Relaxed point defects in InSb3Ga3As (R3m)

Each is one defect in a periodic cell, named by the atoms that it adds and removes. Nearby atoms may have rearranged, and its site needn't be the most stable one. Unless it was free, the lattice is the bulk crystal's, which may come from another functional.

One interstitial As atom (As8Ga21In7Sb21, charge +3), relaxed in r2SCAN+rVV10:
57
Lattice="-10.7802 -3.7344 0 -8.6241 7.4687 0 -2.156 -1.2448 -14.0852" pbc="T T T"
In -6.512 -1.194 -14.051
In -12.94 2.485 -14.078
Sb -15.089 -1.244 -11.297
Sb -10.779 -1.242 -11.293
Sb -17.265 2.487 -11.3
Sb -12.947 2.512 -11.26
Sb -8.641 2.492 -11.291
Sb -10.771 6.231 -11.297
Sb -6.486 -1.23 -11.238
Ga -17.243 0.007 -10.478
Ga -12.923 0.02 -10.48
Ga -4.283 0.005 -10.456
Ga -10.785 -3.725 -10.428
Ga -8.636 0.029 -10.42
Ga -15.111 3.75 -10.433
Ga -10.771 3.773 -10.443
Sb -8.635 0.037 -7.788
Sb -4.304 -0.017 -7.772
Sb -12.905 0.136 -7.845
Sb -6.331 3.648 -7.841
Sb -15.251 3.694 -7.791
Sb -10.755 3.757 -7.766
Sb -10.746 -3.749 -7.747
Ga -12.905 -2.301 -6.943
Ga -13.086 4.892 -6.911
Ga -8.421 4.89 -6.918
Ga -8.64 -2.401 -6.813
Ga -15.067 1.242 -6.845
Ga -6.47 1.212 -6.834
Ga -10.74 1.277 -6.827
As -10.808 6.203 -5.975
Sb -12.938 -2.494 -4.249
Sb -8.572 -2.503 -4.206
Sb -15.078 1.197 -4.226
Sb -10.807 1.177 -4.221
Sb -6.507 1.267 -4.221
Sb -12.96 4.944 -4.187
Sb -8.636 4.952 -4.22
Ga -17.208 2.492 -3.351
Ga -10.722 -1.298 -3.32
Ga -6.468 -1.18 -3.302
Ga -12.92 2.423 -3.3
Ga -8.683 2.441 -3.309
Ga -4.348 2.465 -3.321
Ga -10.791 6.218 -3.136
As -10.804 -1.234 -0.901
As -6.47 -1.231 -0.875
As -17.257 2.486 -0.922
As -12.948 2.505 -0.874
As -8.643 2.503 -0.882
As -4.324 2.498 -0.894
As -10.796 6.251 -0.742
In -10.739 -3.698 -0.025
In -12.952 0.011 -0.036
In -8.637 0.008 -0.036
In -15.113 3.752 -0.034
In -6.479 3.754 -0.032

One interstitial As atom (As8Ga21In7Sb21, charge -1), relaxed in r2SCAN+rVV10:
57
Lattice="-10.7802 -3.7344 0 -8.6241 7.4687 0 -2.156 -1.2448 -14.0852" pbc="T T T"
In -10.798 -1.243 -14.075
In -17.273 2.435 -14.069
In -15.111 -1.327 -14.038
In -8.592 2.4 -14.01
In -12.944 2.484 -14.014
As -14.19 5.08 -12.044
Sb -6.507 -0.029 -11.486
Sb -10.695 -1.394 -11.26
Sb -2.386 -1.211 -11.29
Sb -17.359 2.395 -11.257
Sb -14.952 -1.088 -11.224
Sb -12.85 2.342 -11.183
Sb -8.757 2.539 -11.181
Ga -15.136 3.554 -10.489
Ga -10.9 -3.873 -10.413
Ga -17.255 -0.077 -10.42
Ga -12.715 -0.071 -10.339
Ga -10.861 3.83 -10.348
Ga -8.745 0.027 -10.248
Ga -4.303 0.26 -10.178
Sb -10.799 -3.774 -7.768
Sb -6.433 3.697 -7.782
Sb -15.097 3.761 -7.837
Sb -12.902 -0.017 -7.707
Sb -10.775 3.724 -7.719
Sb -8.658 -0.011 -7.64
Sb -4.278 0.012 -7.598
Ga -8.634 -2.529 -6.886
Ga -15.069 1.275 -6.905
Ga -8.571 4.946 -6.905
Ga -12.934 4.953 -6.862
Ga -12.876 -2.478 -6.792
Ga -6.468 1.249 -6.819
Ga -10.782 1.262 -6.776
Sb -8.541 4.9 -4.288
Sb -8.64 -2.554 -4.25
Sb -12.904 -2.51 -4.181
Sb -15.068 1.22 -4.242
Sb -6.466 1.217 -4.19
Sb -12.938 4.931 -4.231
Sb -10.783 1.24 -4.146
Ga -10.684 6.15 -3.505
Ga -6.484 -1.288 -3.396
Ga -10.744 -1.256 -3.304
Ga -17.214 2.448 -3.31
Ga -12.938 2.477 -3.267
Ga -8.597 2.465 -3.283
Ga -4.293 2.478 -3.318
As -10.697 6.107 -1.105
As -6.592 -1.342 -0.964
As -10.78 -1.288 -0.864
As -17.256 2.394 -0.863
As -4.312 2.358 -0.877
As -12.949 2.437 -0.826
As -8.627 2.474 -0.846
In -4.328 -0.268 -0.259
In -8.652 7.405 -0.044

One interstitial As atom (As8Ga21In7Sb21, charge -3), loosely relaxed in r2SCAN+rVV10:
57
Lattice="-10.7802 -3.7344 0 -8.6241 7.4687 0 -2.156 -1.2448 -14.0852" pbc="T T T"
In -15.117 -1.281 -14.07
In -10.778 -1.274 -14.013
In -6.504 -1.263 -13.825
In -2.135 -1.214 -13.845
In -12.907 2.421 -13.832
As -12.925 5.119 -11.438
Sb -15.41 -1.606 -11.255
Sb -16.777 2.402 -11.295
Sb -8.875 2.942 -11.316
Sb -10.719 -1.288 -11.161
Sb -12.557 -4.245 -11.139
Sb -7.266 -1.275 -11.105
Sb -12.578 1.841 -11.096
Ga -13.148 -0.588 -10.45
Ga -10.141 -3.716 -10.397
Ga -17.304 -0.008 -10.429
Ga -8.95 0.533 -10.437
Ga -14.5 3.532 -10.448
Ga -10.837 4.454 -10.372
Ga -4.904 -0.305 -10.331
Sb -10.691 -3.73 -7.767
Sb -12.974 -0.068 -7.798
Sb -8.663 0.094 -7.797
Sb -15.03 3.74 -7.804
Sb -6.482 3.744 -7.754
Sb -10.79 3.816 -7.764
Sb -4.359 -0.034 -7.742
Ga -12.912 -2.526 -6.891
Ga -8.563 -2.423 -6.926
Ga -15.077 1.262 -6.882
Ga -10.828 1.285 -6.928
Ga -6.477 1.269 -6.853
Ga -12.929 4.989 -6.774
Ga -8.612 5.01 -6.822
Sb -8.611 -2.473 -4.259
Sb -10.812 1.24 -4.264
Sb -12.947 -2.562 -4.217
Sb -15.097 1.223 -4.216
Sb -6.485 1.226 -4.212
Sb -8.643 4.97 -4.174
Sb -12.931 4.962 -4.141
Ga -6.467 -1.251 -3.29
Ga -10.791 -1.244 -3.347
Ga -17.245 2.515 -3.33
Ga -12.929 2.465 -3.288
Ga -8.633 2.471 -3.318
Ga -4.31 2.463 -3.317
Ga -10.776 6.198 -3.169
As -10.789 -1.263 -0.897
As -6.462 -1.264 -0.859
As -4.336 2.422 -0.867
As -17.276 2.514 -0.883
As -8.64 2.453 -0.879
As -12.903 2.461 -0.848
As -10.779 6.197 -0.714
In -15.08 3.707 0.001
In -6.477 3.744 -0.032

One interstitial As atom (As8Ga21In7Sb21, charge +2, atomic moments summing to 0.6 μB), loosely relaxed in r2SCAN+rVV10:
57
Lattice="-10.7802 -3.7344 0 -8.6241 7.4687 0 -2.156 -1.2448 -14.0852" pbc="T T T"
In -6.498 -1.214 -14.083
In -12.939 2.5 -14.082
Sb -15.088 -1.236 -11.291
Sb -10.794 -1.233 -11.277
Sb -6.491 -1.228 -11.27
Sb -17.255 2.488 -11.302
Sb -12.941 2.52 -11.258
Sb -8.642 2.498 -11.287
Sb -10.779 6.261 -11.301
Ga -17.243 0.01 -10.468
Ga -10.763 -3.718 -10.43
Ga -12.93 0.037 -10.432
Ga -8.637 0.028 -10.417
Ga -4.309 0.017 -10.443
Ga -15.107 3.758 -10.431
Ga -10.769 3.802 -10.445
Sb -10.73 -3.708 -7.769
Sb -4.339 0.021 -7.789
Sb -12.918 0.119 -7.801
Sb -8.648 0.075 -7.781
Sb -15.237 3.73 -7.792
Sb -6.335 3.681 -7.83
Sb -10.761 3.774 -7.765
Ga -12.928 -2.357 -6.947
Ga -13.098 4.948 -6.876
Ga -8.402 4.944 -6.88
Ga -8.626 -2.374 -6.817
Ga -6.49 1.244 -6.833
Ga -15.067 1.28 -6.838
Ga -10.764 1.292 -6.811
As -10.758 6.113 -6.082
Sb -12.942 -2.527 -4.26
Sb -8.611 -2.526 -4.207
Sb -15.072 1.19 -4.217
Sb -10.795 1.192 -4.2
Sb -6.49 1.218 -4.214
Sb -12.995 4.915 -4.173
Sb -8.575 4.917 -4.179
Ga -10.756 -1.298 -3.338
Ga -6.498 -1.232 -3.296
Ga -12.927 2.426 -3.296
Ga -8.637 2.416 -3.303
Ga -4.33 2.444 -3.341
Ga -17.189 2.469 -3.319
Ga -10.78 6.158 -3.244
As -10.803 -1.242 -0.907
As -6.489 -1.232 -0.868
As -17.249 2.494 -0.891
As -12.941 2.495 -0.866
As -8.64 2.498 -0.873
As -4.32 2.491 -0.903
As -10.8 6.24 -0.82
In -10.766 -3.713 -0.034
In -12.947 0.004 -0.029
In -8.65 0.01 -0.017
In -6.468 3.749 -0.031
In -15.097 3.752 -0.027

One interstitial As atom (As8Ga21In7Sb21, charge -2, atomic moments summing to 0.5 μB), loosely relaxed in r2SCAN+rVV10:
57
Lattice="-10.7802 -3.7344 0 -8.6241 7.4687 0 -2.156 -1.2448 -14.0852" pbc="T T T"
In -15.112 -1.283 -14.078
In -17.225 2.472 -14.083
In -10.788 -1.261 -14.049
In -12.869 -4.936 -13.936
In -6.482 -1.25 -13.908
In -12.913 2.429 -13.887
As -12.788 5.146 -11.389
Sb -15.39 -1.612 -11.263
Sb -16.823 2.377 -11.287
Sb -8.816 2.818 -11.316
Sb -12.598 -4.297 -11.215
Sb -10.852 -1.325 -11.2
Sb -7.165 -1.232 -11.172
Sb -12.688 1.949 -11.112
Ga -10.195 -3.76 -10.357
Ga -13.21 -0.485 -10.418
Ga -17.292 -0.043 -10.403
Ga -9.039 0.392 -10.392
Ga -14.658 3.726 -10.428
Ga -10.768 4.308 -10.355
Ga -4.844 -0.294 -10.277
Sb -12.966 -0.057 -7.779
Sb -8.66 0.066 -7.77
Sb -15.032 3.748 -7.767
Sb -10.693 -3.734 -7.74
Sb -4.354 -0.029 -7.704
Sb -6.477 3.736 -7.741
Sb -10.776 3.815 -7.74
Ga -12.907 -2.519 -6.884
Ga -8.561 -2.436 -6.888
Ga -15.075 1.257 -6.876
Ga -10.816 1.289 -6.915
Ga -6.48 1.268 -6.838
Ga -12.92 4.988 -6.755
Ga -8.6 5.006 -6.806
Sb -10.81 1.25 -4.261
Sb -12.943 -2.556 -4.218
Sb -8.614 -2.476 -4.238
Sb -15.088 1.227 -4.221
Sb -6.491 1.225 -4.202
Sb -8.636 4.976 -4.165
Sb -12.926 4.967 -4.124
Ga -10.793 -1.234 -3.369
Ga -6.467 -1.25 -3.288
Ga -17.232 2.507 -3.339
Ga -12.927 2.47 -3.287
Ga -8.635 2.478 -3.323
Ga -4.309 2.469 -3.34
Ga -10.768 6.208 -3.176
As -6.463 -1.256 -0.855
As -10.791 -1.247 -0.927
As -4.33 2.438 -0.893
As -17.244 2.503 -0.897
As -8.639 2.464 -0.885
As -12.906 2.459 -0.849
As -10.756 6.206 -0.722
In -6.473 3.74 -0.049

One interstitial Sb atom (As7Ga21In7Sb22, charge +1), relaxed in r2SCAN+rVV10:
57
Lattice="-10.7802 -3.7344 0 -8.6241 7.4687 0 -2.156 -1.2448 -14.0852" pbc="T T T"
In -6.694 -1.065 -14.064
In -8.811 2.654 -14.04
As -11.908 4.284 -12.737
Sb -15.103 -1.272 -11.302
Sb -10.727 -1.265 -11.316
Sb -6.465 -1.283 -11.277
Sb -17.247 2.452 -11.293
Sb -13.018 2.408 -11.17
Sb -8.598 2.458 -11.249
Sb -10.754 6.306 -11.184
Ga -10.678 -3.714 -10.358
Ga -12.889 -0.129 -10.41
Ga -17.222 -0.015 -10.41
Ga -8.577 -0.024 -10.386
Ga -4.345 0.013 -10.379
Ga -15.142 3.728 -10.361
Ga -10.695 3.709 -10.279
Sb -12.955 0.024 -7.773
Sb -8.641 0.009 -7.76
Sb -4.338 0.007 -7.757
Sb -6.471 3.729 -7.789
Sb -10.794 -3.704 -7.73
Sb -15.147 3.746 -7.742
Sb -10.795 3.76 -7.673
Ga -12.963 -2.452 -6.888
Ga -15.111 1.262 -6.902
Ga -10.785 1.255 -6.894
Ga -6.478 1.262 -6.896
Ga -12.983 4.997 -6.892
Ga -8.587 5.007 -6.906
Ga -8.638 -2.448 -6.848
Sb -15.11 1.228 -4.269
Sb -10.798 1.237 -4.263
Sb -6.457 1.231 -4.268
Sb -8.555 4.945 -4.28
Sb -12.976 4.96 -4.265
Sb -12.963 -2.469 -4.242
Sb -8.635 -2.473 -4.223
Ga -10.735 6.183 -3.591
Ga -10.792 -1.233 -3.381
Ga -6.467 -1.223 -3.357
Ga -17.218 2.52 -3.366
Ga -12.953 2.479 -3.409
Ga -8.608 2.461 -3.419
Ga -4.341 2.506 -3.332
As -13.071 2.434 -0.964
As -8.608 2.457 -0.983
Sb -10.921 6.319 -0.973
As -6.54 -1.223 -0.919
As -10.861 -1.073 -0.945
As -17.252 2.583 -0.928
As -4.503 2.618 -0.896
In -10.851 3.472 -0.16
In -10.644 -3.477 -0.043
In -13.078 -0.015 -0.017
In -8.651 0.029 -0.042
In -15.1 3.794 -0.016

One interstitial Sb atom (As7Ga21In7Sb22, charge -1), relaxed in r2SCAN+rVV10:
57
Lattice="-10.7802 -3.7344 0 -8.6241 7.4687 0 -2.156 -1.2448 -14.0852" pbc="T T T"
In -10.802 -1.258 -14.08
In -17.264 2.437 -14.067
In -15.102 -1.332 -14.03
In -8.618 2.41 -14.002
In -12.947 2.47 -14.025
Sb -5.546 -2.302 -11.999
Sb -6.544 0.205 -11.467
Sb -10.64 -1.408 -11.263
Sb -2.357 -1.143 -11.291
Sb -17.347 2.361 -11.252
Sb -14.913 -1.043 -11.223
Sb -12.817 2.325 -11.171
Sb -8.835 2.607 -11.176
Ga -10.852 -3.88 -10.399
Ga -17.271 -0.115 -10.447
Ga -15.136 3.448 -10.396
Ga -12.647 -0.084 -10.334
Ga -10.906 3.911 -10.329
Ga -8.777 0.104 -10.24
Ga -4.298 0.308 -10.178
Sb -10.792 -3.794 -7.759
Sb -15.094 3.717 -7.778
Sb -6.428 3.673 -7.807
Sb -12.892 -0.04 -7.706
Sb -10.776 3.712 -7.711
Sb -8.656 -0.02 -7.639
Sb -4.286 -0.009 -7.604
Ga -8.638 -2.541 -6.887
Ga -15.068 1.228 -6.891
Ga -12.931 4.937 -6.852
Ga -8.558 4.92 -6.918
Ga -12.878 -2.504 -6.798
Ga -10.782 1.245 -6.771
Ga -6.467 1.239 -6.819
Sb -8.653 -2.569 -4.255
Sb -8.53 4.884 -4.304
Sb -12.906 -2.523 -4.185
Sb -15.068 1.199 -4.236
Sb -6.469 1.204 -4.192
Sb -12.94 4.924 -4.228
Sb -10.786 1.234 -4.143
Ga -10.671 6.132 -3.528
Ga -6.499 -1.306 -3.418
Ga -10.749 -1.263 -3.305
Ga -17.215 2.436 -3.311
Ga -12.941 2.469 -3.271
Ga -8.597 2.456 -3.289
Ga -4.297 2.463 -3.321
As -10.705 6.099 -1.132
As -6.608 -1.353 -0.992
As -10.786 -1.297 -0.868
As -17.255 2.399 -0.865
As -4.324 2.392 -0.883
As -8.633 2.462 -0.853
As -12.952 2.427 -0.831
In -4.357 -0.221 -0.355
In -8.661 7.394 -0.053

One interstitial Sb atom (As7Ga21In7Sb22, charge -3), loosely relaxed in r2SCAN+rVV10:
57
Lattice="-10.7802 -3.7344 0 -8.6241 7.4687 0 -2.156 -1.2448 -14.0852" pbc="T T T"
In -13.008 2.625 -14.055
In -15.091 -1.193 -14.023
In -2.202 -1.185 -13.999
In -8.643 2.546 -14.022
In -17.316 2.565 -14.007
In -6.514 -1.165 -13.876
In -10.753 -1.144 -13.935
Sb -11.754 1.62 -11.678
Sb -13.536 4.014 -11.492
Sb -15.134 -1.334 -11.218
Sb -2.213 -1.148 -11.17
Sb -17.102 2.648 -11.222
Sb -8.559 2.757 -11.199
Sb -10.737 -1.351 -11.08
Sb -6.848 -1.261 -11.059
Ga -10.713 -3.853 -10.352
Ga -4.563 -0.097 -10.42
Ga -17.11 0.144 -10.422
Ga -10.945 3.822 -10.381
Ga -8.771 0.3 -10.311
Ga -13.056 -0.084 -10.205
Ga -14.62 2.069 -10.036
Sb -15.131 3.83 -7.852
Sb -4.32 0.044 -7.753
Sb -10.777 -3.688 -7.699
Sb -8.654 0.11 -7.668
Sb -10.857 3.783 -7.725
Sb -6.418 3.832 -7.743
Sb -12.966 0.027 -7.578
Ga -6.432 1.343 -6.873
Ga -8.627 5.013 -6.885
Ga -12.936 -2.47 -6.81
Ga -8.607 -2.417 -6.83
Ga -10.802 1.318 -6.771
Ga -15.088 1.425 -6.752
Ga -13.017 5.04 -6.822
Sb -12.929 -2.431 -4.182
Sb -8.626 -2.417 -4.18
Sb -6.428 1.293 -4.237
Sb -12.946 5.034 -4.18
Sb -8.633 5.018 -4.229
Sb -15.098 1.303 -4.114
Sb -10.785 1.322 -4.137
Ga -10.769 -1.169 -3.259
Ga -6.456 -1.169 -3.278
Ga -8.549 2.531 -3.332
Ga -4.296 2.541 -3.26
Ga -17.269 2.565 -3.285
Ga -10.766 6.302 -3.325
Ga -12.938 2.569 -3.236
As -8.637 2.561 -0.92
As -10.831 6.344 -0.906
As -10.757 -1.172 -0.809
As -6.477 -1.17 -0.842
As -17.304 2.55 -0.843
As -12.986 2.549 -0.799
As -4.329 2.537 -0.817

One interstitial Sb atom (As7Ga21In7Sb22, charge +2, atomic moments summing to 0.5 μB), relaxed in r2SCAN+rVV10:
57
Lattice="-10.7802 -3.7344 0 -8.6241 7.4687 0 -2.156 -1.2448 -14.0852" pbc="T T T"
In -12.895 -4.94 -14.082
In -10.796 -1.231 -14.065
In -12.938 2.468 -14.062
In -6.516 -1.203 -14.049
Sb -15.085 -1.248 -11.284
Sb -17.254 2.481 -11.288
Sb -8.631 2.488 -11.276
Sb -10.776 6.242 -11.271
Sb -10.791 -1.241 -11.248
Sb -6.496 -1.239 -11.244
Sb -12.95 2.497 -11.248
Ga -17.234 0.003 -10.46
Ga -10.771 3.765 -10.456
Ga -10.766 -3.728 -10.415
Ga -12.935 0.018 -10.416
Ga -8.634 0.023 -10.396
Ga -4.31 0.006 -10.438
Ga -15.109 3.746 -10.422
Sb -10.723 -3.707 -7.756
Sb -8.641 0.045 -7.764
Sb -4.366 -0.002 -7.785
Sb -12.918 0.136 -7.786
Sb -6.313 3.647 -7.825
Sb -15.288 3.699 -7.786
Sb -10.752 3.727 -7.791
Ga -12.95 -2.317 -6.92
Ga -13.138 4.877 -6.904
Ga -8.366 4.901 -6.883
Ga -8.638 -2.383 -6.784
Ga -6.495 1.223 -6.817
Ga -15.076 1.265 -6.823
Ga -10.744 1.277 -6.818
Sb -10.777 6.14 -5.966
Sb -12.949 -2.461 -4.185
Sb -8.622 -2.509 -4.176
Sb -15.069 1.215 -4.205
Sb -10.78 1.219 -4.203
Sb -6.489 1.231 -4.199
Sb -13.021 4.929 -4.136
Sb -8.539 4.927 -4.129
Ga -10.739 -1.252 -3.304
Ga -6.517 -1.21 -3.267
Ga -12.915 2.43 -3.292
Ga -8.629 2.424 -3.28
Ga -17.168 2.493 -3.287
Ga -4.357 2.481 -3.301
Ga -10.771 6.196 -3.102
As -10.791 -1.23 -0.877
As -17.24 2.499 -0.864
As -12.94 2.493 -0.865
As -8.629 2.495 -0.853
As -4.321 2.498 -0.869
As -6.49 -1.231 -0.84
As -10.793 6.24 -0.708
In -12.94 0.008 -0.012
In -15.087 3.75 -0.007
In -6.467 3.753 -0.007

One interstitial Sb atom (As7Ga21In7Sb22, charge -2, atomic moments summing to 0.5 μB), loosely relaxed in r2SCAN+rVV10:
57
Lattice="-10.7802 -3.7344 0 -8.6241 7.4687 0 -2.156 -1.2448 -14.0852" pbc="T T T"
In -12.978 -4.907 -14.036
In -15.089 -1.17 -14.034
In -10.759 -1.159 -13.957
In -17.301 2.575 -14.02
In -8.652 2.559 -14.043
In -6.515 -1.136 -13.906
Sb -11.728 1.612 -11.676
Sb -13.512 3.981 -11.456
Sb -15.116 -1.285 -11.224
Sb -2.224 -1.147 -11.206
Sb -17.126 2.642 -11.226
Sb -8.586 2.727 -11.202
Sb -10.722 -1.382 -11.101
Sb -6.787 -1.23 -11.087
Ga -4.53 -0.03 -10.41
Ga -17.135 0.155 -10.396
Ga -10.725 -3.862 -10.321
Ga -8.761 0.259 -10.304
Ga -10.906 3.836 -10.344
Ga -13.001 -0.117 -10.211
Ga -14.67 2.079 -10.013
Sb -15.141 3.789 -7.817
Sb -10.799 -3.706 -7.684
Sb -4.332 0.03 -7.747
Sb -8.656 0.09 -7.666
Sb -10.854 3.769 -7.701
Sb -6.433 3.822 -7.72
Sb -12.985 0.031 -7.588
Ga -6.442 1.33 -6.868
Ga -12.957 -2.469 -6.816
Ga -8.624 -2.433 -6.836
Ga -10.808 1.299 -6.775
Ga -13.021 5.022 -6.827
Ga -8.636 5.002 -6.849
Ga -15.104 1.401 -6.711
Sb -12.937 -2.426 -4.186
Sb -8.627 -2.417 -4.184
Sb -6.429 1.293 -4.233
Sb -12.956 5.035 -4.185
Sb -8.635 5.026 -4.201
Sb -15.098 1.304 -4.088
Sb -10.793 1.318 -4.143
Ga -8.563 2.53 -3.353
Ga -10.773 -1.172 -3.273
Ga -6.461 -1.167 -3.284
Ga -4.299 2.543 -3.257
Ga -17.267 2.573 -3.283
Ga -10.78 6.307 -3.335
Ga -12.933 2.577 -3.232
As -8.63 2.548 -0.935
As -10.836 6.368 -0.915
As -10.769 -1.164 -0.824
As -6.475 -1.162 -0.846
As -17.295 2.563 -0.843
As -12.961 2.575 -0.793
As -4.329 2.56 -0.819
In -10.797 3.893 -0.019

One interstitial Ga atom (As7Ga22In7Sb21, charge +3), loosely relaxed in r2SCAN+rVV10:
57
Lattice="-10.7802 -3.7344 0 -8.6241 7.4687 0 -2.156 -1.2448 -14.0852" pbc="T T T"
In -8.63 2.454 -14.053
In -15.091 -1.393 -13.977
In -10.871 -1.275 -13.996
In -6.473 -1.128 -13.988
In -12.825 2.35 -13.96
In -17.414 2.359 -13.974
In -21.521 2.498 -14.02
Sb -8.633 2.454 -11.26
Sb -15.11 -1.262 -11.193
Sb -10.777 -1.293 -11.21
Sb -6.496 -1.268 -11.206
Sb -17.287 2.451 -11.203
Sb -12.971 2.453 -11.185
Sb -10.83 6.18 -11.223
Ga -10.817 -3.773 -10.363
Ga -12.925 -0.031 -10.354
Ga -8.634 -0.002 -10.351
Ga -15.128 3.721 -10.389
Ga -10.774 3.693 -10.4
Ga -17.275 -0.024 -10.347
Ga -4.33 -0.02 -10.347
Sb -15.157 3.696 -7.754
Sb -10.76 3.696 -7.768
Sb -10.808 -3.757 -7.738
Sb -12.958 -0.025 -7.724
Sb -8.651 -0.015 -7.726
Sb -4.344 0.009 -7.703
Sb -6.497 3.714 -7.721
Ga -12.945 4.926 -7.076
Ga -12.937 -2.499 -6.874
Ga -8.659 -2.485 -6.883
Ga -15.106 1.226 -6.886
Ga -10.803 1.231 -6.872
Ga -6.509 1.246 -6.857
Ga -8.634 4.981 -6.87
Sb -12.967 5.08 -4.342
Sb -8.675 -2.458 -4.248
Sb -12.941 -2.415 -4.244
Sb -15.163 1.293 -4.249
Sb -10.773 1.305 -4.235
Sb -6.49 1.327 -4.231
Sb -8.652 5.001 -4.239
Ga -10.795 -1.171 -3.37
Ga -6.538 -1.15 -3.433
Ga -17.298 2.549 -3.367
Ga -12.972 2.461 -3.372
Ga -4.308 2.546 -3.37
Ga -10.746 6.326 -3.393
Ga -8.633 2.55 -3.346
Ga -12.946 4.856 -1.615
As -10.799 -1.289 -0.923
As -6.407 -1.325 -0.93
As -17.342 2.415 -0.929
As -8.574 2.4 -0.915
As -4.325 2.52 -0.929
As -10.844 6.156 -0.894
As -12.978 2.425 -0.85

In in place of one As atom (As6Ga21In8Sb21, charge -2), loosely relaxed in r2SCAN+rVV10:
56
Lattice="-10.7802 -3.7344 0 -8.6241 7.4687 0 -2.156 -1.2448 -14.0852" pbc="T T T"
In -12.925 -4.916 -14.064
In -10.756 -1.241 -14.083
In -6.496 -1.197 -14.079
Sb -15.085 -1.275 -11.28
Sb -12.939 2.449 -11.267
Sb -17.257 2.476 -11.276
Sb -8.641 2.491 -11.265
Sb -10.783 -1.255 -11.24
Sb -6.522 -1.219 -11.238
Sb -10.739 6.252 -11.224
Ga -17.228 -0.011 -10.409
Ga -12.935 0.006 -10.354
Ga -4.313 -0.016 -10.369
Ga -15.087 3.74 -10.418
Ga -10.792 3.752 -10.384
Ga -10.75 -3.723 -10.312
Ga -8.639 0.024 -10.329
Sb -15.126 3.721 -7.775
Sb -6.446 3.707 -7.769
Sb -10.777 -3.732 -7.681
Sb -12.94 -0.004 -7.726
Sb -8.65 0.018 -7.693
Sb -4.315 -0.01 -7.726
Sb -10.787 3.735 -7.74
Ga -12.969 4.961 -6.878
Ga -8.584 4.954 -6.874
Ga -12.94 -2.461 -6.828
Ga -8.612 -2.47 -6.822
Ga -6.459 1.244 -6.832
Ga -15.088 1.254 -6.844
Ga -10.792 1.272 -6.809
Sb -12.953 4.97 -4.257
Sb -8.62 4.969 -4.256
Sb -12.948 -2.499 -4.219
Sb -8.625 -2.487 -4.188
Sb -15.103 1.241 -4.202
Sb -6.473 1.236 -4.195
Sb -10.793 1.252 -4.174
Ga -10.78 6.212 -3.386
Ga -10.791 -1.241 -3.301
Ga -6.453 -1.248 -3.295
Ga -17.254 2.494 -3.309
Ga -12.946 2.508 -3.294
Ga -8.611 2.508 -3.299
Ga -4.306 2.494 -3.303
As -6.487 -1.258 -0.851
As -10.763 -1.19 -0.858
As -12.918 2.41 -0.852
As -8.578 2.455 -0.856
As -4.418 2.529 -0.862
As -17.221 2.583 -0.867
In -10.784 6.226 -0.867
In -12.985 -0.06 -0.034
In -15.023 3.729 -0.029
In -10.749 3.695 -0.018
In -6.506 3.849 -0.016

In in place of one As atom (As6Ga21In8Sb21, charge -1, atomic moments summing to 0.6 μB), relaxed in r2SCAN+rVV10:
56
Lattice="-10.7802 -3.7344 0 -8.6241 7.4687 0 -2.156 -1.2448 -14.0852" pbc="T T T"
In -6.576 -1.272 -14.07
In -10.81 -1.194 -14.074
In -21.477 2.499 -14.063
In -12.966 2.454 -13.987
Sb -15.088 -1.267 -11.268
Sb -17.25 2.475 -11.27
Sb -8.631 2.483 -11.267
Sb -10.777 -1.257 -11.244
Sb -6.49 -1.246 -11.242
Sb -12.928 2.449 -11.198
Sb -10.733 6.245 -11.232
Ga -17.233 -0.008 -10.397
Ga -8.627 0.016 -10.352
Ga -4.298 -0.013 -10.376
Ga -15.091 3.731 -10.392
Ga -10.767 3.757 -10.369
Ga -10.744 -3.729 -10.323
Ga -12.929 -0.013 -10.349
Sb -15.128 3.725 -7.757
Sb -6.456 3.718 -7.755
Sb -10.774 -3.732 -7.695
Sb -12.94 0.006 -7.729
Sb -8.637 0.011 -7.712
Sb -4.321 -0.007 -7.733
Sb -10.777 3.743 -7.728
Ga -12.938 -2.458 -6.873
Ga -12.965 4.968 -6.884
Ga -8.618 -2.468 -6.826
Ga -15.091 1.254 -6.842
Ga -10.78 1.269 -6.83
Ga -6.462 1.253 -6.835
Ga -8.591 4.974 -6.848
Sb -12.948 -2.461 -4.264
Sb -12.967 4.977 -4.259
Sb -8.633 -2.482 -4.195
Sb -15.097 1.252 -4.2
Sb -10.792 1.253 -4.187
Sb -6.484 1.251 -4.193
Sb -8.641 4.994 -4.22
Ga -10.826 6.278 -3.422
Ga -10.79 -1.236 -3.309
Ga -6.468 -1.237 -3.314
Ga -17.25 2.5 -3.314
Ga -12.933 2.515 -3.3
Ga -8.631 2.521 -3.3
Ga -4.31 2.5 -3.326
As -6.551 -1.252 -0.871
As -10.767 -1.225 -0.867
As -12.92 2.428 -0.853
As -17.168 2.521 -0.874
As -8.625 2.523 -0.856
As -4.349 2.461 -0.883
In -10.746 6.227 -0.896
In -12.96 -0.061 -0.015
In -15.028 3.736 -0.011
In -6.463 3.778 -0.014
